Relaxed structures: Im-3m Ta(110) on P21212 Pd7Se4(110)

9 cells of Ta(110) on 1 of Pd7Se4(110), with [1-13] along [001]; the film is strained by −0.1% and −4.1% in the plane and +2.2% along its normal. The learned potential PET-MAD placed the film on the substrate, for up to three pairs of terminations. DFT then relaxed up to 6 Å on each side of the interface, with the rest of the substrate held and the rest of the film rigid, and the same atoms of each slab alone.

The interface (28 Pd, 16 Se and 45 Ta atoms), relaxed in r2SCAN+rVV10:
89
Lattice="5.3149 0 0 0 12.4453 0 0 0 34.56" pbc="T T F"
Pd 2.587 9.31 6.595
Se 2.456 5.783 6.841
Se 0.71 2.692 6.869
Pd 4.322 1.007 7.035
Se 2.497 11.803 6.957
Pd 4.289 4.268 7.352
Pd 4.252 7.266 7.352
Pd 4.485 10.695 7.913
Se 0.733 8.797 7.978
Pd 2.527 2.41 8.483
Pd 0.977 0.165 8.693
Pd 0.838 5.843 8.692
Pd 2.568 7.871 9.373
Se 4.388 1.319 9.808
Pd 4.383 3.916 10.164
Se 1.686 3.994 10.165
Pd 0.895 10.131 10.153
Se 3.541 10.144 10.153
Se 4.357 6.463 10.346
Pd 2.657 12.401 10.907
Pd 0.792 1.997 11.431
Pd 0.861 7.551 11.504
Pd 2.714 5.521 11.98
Se 0.838 11.532 12.263
Pd 4.454 9.68 12.357
Se 2.85 7.91 12.942
Pd 4.352 0.516 12.999
Se 2.576 2.099 13.116
Pd 4.431 3.68 13.079
Se 1.1 4.874 13.812
Pd 4.781 6.605 13.78
Pd 2.519 11.134 13.924
Pd 1.092 8.848 14.203
Pd 0.665 2.138 14.683
Se 4.533 10.249 14.843
Se 4.194 2.656 16.414
Pd 1.955 3.94 16.368
Pd 4.812 5.16 16.379
Se 1.468 0.612 16.532
Se 2.595 6.479 16.514
Pd 0.342 7.739 16.545
Pd 3.236 8.953 16.522
Pd 0.941 10.479 16.649
Pd 3.698 11.832 16.6
Ta 2.921 1.584 18.5
Ta 0.496 2.979 18.531
Ta 3.451 4.375 18.62
Ta 1.09 5.743 18.607
Ta 5.295 0.143 18.657
Ta 4.049 7.105 18.658
Ta 1.687 8.496 18.724
Ta 4.654 9.838 18.709
Ta 2.342 11.218 18.769
Ta 4.354 2.275 20.941
Ta 1.42 0.904 20.97
Ta 1.98 3.642 20.956
Ta 4.945 5.015 20.978
Ta 2.583 6.386 21
Ta 0.224 7.772 21.021
Ta 3.186 9.167 21.032
Ta 0.823 10.559 21.032
Ta 3.791 11.958 21.02
Ta 5.248 0.181 23.377
Ta 2.886 1.564 23.377
Ta 0.524 2.946 23.377
Ta 3.476 4.329 23.377
Ta 1.114 5.712 23.377
Ta 4.067 7.095 23.377
Ta 1.705 8.478 23.377
Ta 4.657 9.861 23.377
Ta 2.295 11.243 23.377
Ta 1.41 0.873 25.781
Ta 4.363 2.256 25.781
Ta 2 3.639 25.781
Ta 4.953 5.022 25.781
Ta 2.591 6.404 25.781
Ta 0.229 7.787 25.781
Ta 3.182 9.17 25.781
Ta 0.819 10.553 25.781
Ta 3.772 11.936 25.781
Ta 5.248 0.178 28.042
Ta 2.886 1.56 28.042
Ta 0.523 2.943 28.042
Ta 3.476 4.326 28.042
Ta 1.114 5.709 28.042
Ta 4.067 7.092 28.042
Ta 1.704 8.475 28.042
Ta 4.657 9.857 28.042
Ta 2.295 11.24 28.042

The slab of P21212 Pd7Se4(110) alone (28 Pd and 16 Se atoms), relaxed in r2SCAN+rVV10:
44
Lattice="5.3149 0 0 0 12.4453 0 0 0 24" pbc="T T F"
Pd 2.587 9.31 6.795
Se 2.456 5.783 7.041
Se 0.71 2.692 7.069
Pd 4.322 1.007 7.235
Se 2.497 11.803 7.157
Pd 4.289 4.268 7.552
Pd 4.252 7.266 7.552
Pd 4.485 10.695 8.113
Se 0.733 8.797 8.178
Pd 2.527 2.41 8.683
Pd 0.977 0.165 8.893
Pd 0.838 5.843 8.892
Pd 2.568 7.871 9.573
Se 4.388 1.319 10.008
Pd 4.383 3.916 10.364
Se 1.686 3.994 10.366
Pd 0.895 10.131 10.353
Se 3.541 10.144 10.353
Se 4.357 6.463 10.546
Pd 2.657 12.401 11.107
Pd 0.792 1.997 11.631
Pd 0.861 7.551 11.704
Pd 2.72 5.502 12.096
Pd 4.505 9.647 12.599
Se 0.991 11.368 12.588
Pd 4.432 0.409 13.076
Se 2.56 2.038 13.349
Pd 4.448 3.572 13.255
Se 2.534 8.275 13.314
Se 0.932 5.098 13.741
Pd 4.452 6.774 13.738
Pd 2.656 10.737 14.363
Pd 0.606 8.966 14.782
Pd 0.563 2.004 15.097
Pd 2.581 3.893 15.404
Pd 0.1 11.627 15.389
Pd 3.18 0.7 15.535
Pd 1.807 6.69 15.517
Pd 5.131 4.736 16.011
Se 4.051 9.791 16.195
Pd 4.38 7.409 16.357
Se 4.201 2.572 16.763
Se 1.282 0.488 16.942
Se 3.088 5.584 17.233

The strained slab of Im-3m Ta(110) alone (45 Ta atoms), relaxed in r2SCAN+rVV10:
45
Lattice="5.3149 0 0 0 12.4453 0 0 0 22.4" pbc="T T F"
Ta 5.245 0.18 6.534
Ta 2.883 1.562 6.534
Ta 0.521 2.946 6.534
Ta 3.474 4.328 6.534
Ta 1.112 5.711 6.534
Ta 4.064 7.093 6.534
Ta 1.702 8.476 6.534
Ta 4.654 9.859 6.534
Ta 2.292 11.242 6.534
Ta 1.407 0.871 8.828
Ta 4.359 2.254 8.828
Ta 1.997 3.636 8.828
Ta 4.95 5.019 8.828
Ta 2.588 6.402 8.828
Ta 0.225 7.785 8.828
Ta 3.178 9.168 8.828
Ta 0.816 10.551 8.828
Ta 3.768 11.933 8.827
Ta 5.246 0.179 11.201
Ta 2.883 1.562 11.201
Ta 0.521 2.945 11.201
Ta 3.474 4.328 11.201
Ta 1.112 5.711 11.201
Ta 4.064 7.093 11.201
Ta 1.702 8.476 11.201
Ta 4.655 9.859 11.201
Ta 2.293 11.242 11.201
Ta 1.407 0.872 13.605
Ta 4.36 2.255 13.605
Ta 1.998 3.637 13.605
Ta 4.951 5.02 13.605
Ta 2.588 6.403 13.605
Ta 0.226 7.786 13.605
Ta 3.179 9.168 13.605
Ta 0.817 10.551 13.605
Ta 3.77 11.934 13.605
Ta 5.245 0.176 15.866
Ta 2.883 1.559 15.866
Ta 0.521 2.942 15.866
Ta 3.474 4.325 15.866
Ta 1.111 5.707 15.866
Ta 4.064 7.09 15.866
Ta 1.702 8.473 15.866
Ta 4.655 9.856 15.866
Ta 2.292 11.239 15.866

The interface (28 Pd, 16 Se and 45 Ta atoms), relaxed in r2SCAN+rVV10:
89
Lattice="5.3149 0 0 0 12.4453 0 0 0 35.84" pbc="T T F"
Pd 1.178 9.788 7.111
Pd 2.678 11.949 7.582
Se 4.433 5.32 7.683
Se 3.655 1.727 7.951
Se 1.894 7.728 8.1
Pd 4.364 7.764 8.092
Se 4.386 10.35 8.111
Pd 1.064 1.611 8.18
Pd 2.757 3.932 8.83
Pd 0.819 5.816 9.326
Pd 0.759 11.494 9.459
Pd 2.699 9.447 9.78
Pd 4.478 1.206 10.268
Se 1.008 2.882 10.31
Pd 4.469 4.262 10.941
Se 2.679 5.883 10.922
Pd 4.482 7.505 10.931
Se 2.651 12.11 10.886
Se 0.983 8.985 11.491
Pd 4.493 10.649 11.539
Pd 2.662 2.355 12.022
Pd 0.861 0.296 12.389
Pd 0.792 5.85 12.462
Pd 2.654 7.897 12.959
Se 4.383 1.446 13.545
Pd 0.771 10.132 13.748
Se 3.367 10.368 13.723
Se 1.653 3.861 13.787
Pd 4.41 3.915 13.832
Se 4.403 6.54 14.123
Pd 2.656 0.162 14.643
Pd 1.004 7.638 15.207
Pd 0.684 2.019 15.317
Pd 2.658 5.411 15.438
Pd 3.816 8.803 15.459
Se 0.701 11.644 15.666
Pd 4.312 3.615 17.08
Pd 4.606 0.545 17.232
Pd 4.314 6.671 17.19
Se 2.254 2.137 17.261
Se 1.025 5.11 17.286
Se 2.275 8.284 17.288
Pd 2.608 11.005 17.259
Pd 5.268 10.03 17.426
Ta 0.302 2.515 19.287
Ta 2.624 3.938 19.296
Ta 0.941 12.207 19.331
Ta 3.276 1.145 19.422
Ta 2.087 6.677 19.364
Ta 4.434 8.137 19.442
Ta 4.943 5.299 19.477
Ta 1.521 9.476 19.508
Ta 3.918 10.877 19.515
Ta 4.777 0.492 21.747
Ta 1.791 1.88 21.726
Ta 4.141 3.246 21.704
Ta 1.182 4.606 21.736
Ta 3.524 6.01 21.763
Ta 0.601 7.37 21.751
Ta 2.966 8.77 21.794
Ta 0.02 10.152 21.8
Ta 2.385 11.561 21.764
Ta 3.26 1.167 24.134
Ta 0.307 2.55 24.134
Ta 2.669 3.933 24.134
Ta 5.031 5.316 24.134
Ta 2.079 6.698 24.134
Ta 4.441 8.081 24.134
Ta 1.488 9.464 24.134
Ta 3.85 10.847 24.134
Ta 0.897 12.23 24.134
Ta 4.736 0.475 26.537
Ta 1.784 1.858 26.537
Ta 4.146 3.241 26.537
Ta 1.193 4.623 26.537
Ta 3.555 6.006 26.537
Ta 0.603 7.389 26.537
Ta 2.965 8.772 26.537
Ta 0.012 10.155 26.537
Ta 2.374 11.537 26.537
Ta 3.259 1.171 28.798
Ta 0.306 2.553 28.798
Ta 2.669 3.936 28.798
Ta 5.031 5.319 28.798
Ta 2.078 6.702 28.798
Ta 4.44 8.085 28.798
Ta 1.488 9.467 28.798
Ta 3.85 10.85 28.798
Ta 0.897 12.233 28.798

The slab of P21212 Pd7Se4(110) alone (28 Pd and 16 Se atoms), relaxed in r2SCAN+rVV10:
44
Lattice="5.3149 0 0 0 12.4453 0 0 0 24" pbc="T T F"
Pd 1.178 9.788 6.793
Pd 2.678 11.949 7.265
Se 4.433 5.32 7.366
Se 3.655 1.727 7.633
Se 1.894 7.728 7.782
Pd 4.364 7.764 7.774
Se 4.386 10.35 7.793
Pd 1.064 1.611 7.863
Pd 2.757 3.932 8.513
Pd 0.819 5.816 9.009
Pd 0.759 11.494 9.141
Pd 2.699 9.447 9.462
Pd 4.478 1.206 9.951
Se 1.008 2.882 9.993
Pd 4.469 4.262 10.623
Se 2.679 5.883 10.604
Pd 4.482 7.505 10.614
Se 2.651 12.11 10.569
Se 0.983 8.985 11.174
Pd 4.493 10.649 11.221
Pd 2.662 2.355 11.705
Pd 0.861 0.296 12.072
Pd 0.792 5.85 12.145
Pd 2.627 7.885 12.583
Se 4.34 1.367 13.229
Se 1.748 3.94 13.484
Pd 4.367 3.912 13.456
Se 3.513 10.232 13.489
Pd 0.777 10.189 13.556
Se 4.324 6.486 13.708
Pd 2.579 12.441 14.372
Pd 0.817 2.039 14.831
Pd 0.926 7.508 14.755
Pd 3.533 8.463 15.159
Pd 2.705 5.531 15.273
Se 0.836 11.365 15.765
Pd 4.425 0.541 16.28
Pd 4.408 3.619 16.28
Se 2.571 2.065 16.552
Pd 3.047 10.649 16.642
Se 0.86 5.144 16.827
Pd 0.499 9.199 16.825
Pd 4.447 6.782 17.017
Se 2.813 8.489 17.671

The interface (28 Pd, 16 Se and 45 Ta atoms), relaxed in r2SCAN+rVV10:
89
Lattice="5.3149 0 0 0 12.4453 0 0 0 35.84" pbc="T T F"
Pd 0.535 11.546 7.065
Pd 2.532 9.437 7.541
Se 0.867 2.816 7.807
Pd 4.426 1.214 7.916
Se 2.503 5.765 7.944
Se 2.653 11.959 8.111
Pd 4.342 4.252 8.383
Pd 4.244 7.334 8.373
Se 0.796 8.77 9.015
Pd 4.481 10.6 9.083
Pd 2.57 2.409 9.507
Pd 0.831 5.867 9.748
Pd 0.948 0.219 9.762
Pd 2.595 7.863 10.437
Se 4.377 1.333 10.895
Pd 4.387 3.924 11.228
Se 1.697 3.995 11.216
Pd 0.928 10.122 11.236
Se 3.493 10.133 11.259
Se 4.365 6.459 11.42
Pd 2.641 12.415 11.979
Pd 0.792 1.997 12.502
Pd 0.861 7.551 12.574
Pd 2.701 5.537 13.022
Pd 4.529 9.564 13.407
Se 0.931 11.383 13.436
Pd 4.424 3.673 14.04
Pd 4.447 0.43 14.088
Se 2.658 2.043 14.07
Se 2.729 8.02 14.086
Se 1.037 4.939 14.757
Pd 4.622 6.631 14.78
Pd 2.786 10.913 14.928
Pd 0.889 8.858 15.384
Pd 0.744 2.204 15.623
Se 4.417 10.114 16.564
Pd 4.641 0.108 17.158
Se 1.843 0.657 17.321
Pd 1.315 4.309 17.284
Se 3.545 5.745 17.314
Pd 2.882 8.232 17.328
Pd 1.614 10.604 17.316
Se 4.242 2.726 17.389
Pd 0.435 7.044 17.381
Ta 3.786 10.377 19.241
Ta 0.42 2.09 19.358
Ta 2.713 3.501 19.435
Ta 5.052 4.88 19.396
Ta 2.049 6.252 19.437
Ta 3.302 0.717 19.474
Ta 4.389 7.653 19.52
Ta 1.409 9 19.483
Ta 0.848 11.762 19.548
Ta 4.726 0.036 21.817
Ta 1.798 1.401 21.786
Ta 4.169 2.796 21.771
Ta 1.212 4.179 21.781
Ta 3.563 5.565 21.786
Ta 0.602 6.952 21.798
Ta 2.938 8.329 21.813
Ta 5.284 9.727 21.776
Ta 2.367 11.069 21.784
Ta 3.258 0.721 24.173
Ta 0.305 2.103 24.173
Ta 2.667 3.486 24.173
Ta 5.029 4.869 24.173
Ta 2.077 6.252 24.173
Ta 4.439 7.635 24.173
Ta 1.486 9.017 24.173
Ta 3.848 10.4 24.173
Ta 0.895 11.783 24.173
Ta 4.734 0.028 26.577
Ta 1.782 1.411 26.577
Ta 4.144 2.794 26.577
Ta 1.191 4.177 26.577
Ta 3.553 5.559 26.577
Ta 0.601 6.942 26.577
Ta 2.963 8.325 26.577
Ta 0.01 9.708 26.577
Ta 2.372 11.091 26.577
Ta 3.257 0.724 28.837
Ta 0.305 2.107 28.837
Ta 2.667 3.489 28.837
Ta 5.029 4.872 28.837
Ta 2.076 6.255 28.837
Ta 4.439 7.638 28.837
Ta 1.486 9.021 28.837
Ta 3.848 10.403 28.837
Ta 0.895 11.786 28.837

The slab of P21212 Pd7Se4(110) alone (28 Pd and 16 Se atoms), relaxed in r2SCAN+rVV10:
44
Lattice="5.3149 0 0 0 12.4453 0 0 0 24" pbc="T T F"
Pd 0.535 11.546 6.635
Pd 2.532 9.437 7.11
Se 0.867 2.816 7.377
Pd 4.426 1.214 7.485
Se 2.503 5.765 7.514
Se 2.653 11.959 7.681
Pd 4.244 7.334 7.942
Pd 4.342 4.252 7.953
Se 0.796 8.77 8.585
Pd 4.481 10.6 8.652
Pd 2.57 2.409 9.077
Pd 0.948 0.219 9.332
Pd 0.831 5.867 9.317
Pd 2.595 7.863 10.006
Se 4.377 1.333 10.465
Pd 4.387 3.924 10.798
Se 1.697 3.995 10.785
Pd 0.928 10.122 10.806
Se 3.493 10.133 10.829
Se 4.365 6.459 10.989
Pd 2.641 12.415 11.549
Pd 0.792 1.997 12.071
Pd 0.861 7.551 12.144
Pd 2.673 5.523 12.524
Pd 4.557 9.594 13.012
Se 1.012 11.338 13.066
Pd 4.421 3.599 13.643
Pd 4.474 0.376 13.659
Se 2.616 1.979 13.674
Se 2.536 8.334 13.712
Se 0.944 5.082 14.179
Pd 4.448 6.765 14.196
Pd 2.84 10.776 14.749
Pd 0.764 2.248 15.334
Pd 0.484 9.028 15.346
Pd 2.692 4.132 15.69
Pd 0.734 11.715 16.018
Pd 3.088 8.327 16.133
Pd 1.012 6.402 16.295
Pd 3.645 0.435 16.458
Se 3.779 6.105 16.688
Se 4.197 10.405 16.784
Se 4.296 2.764 16.929
Se 1.531 1.068 17.32
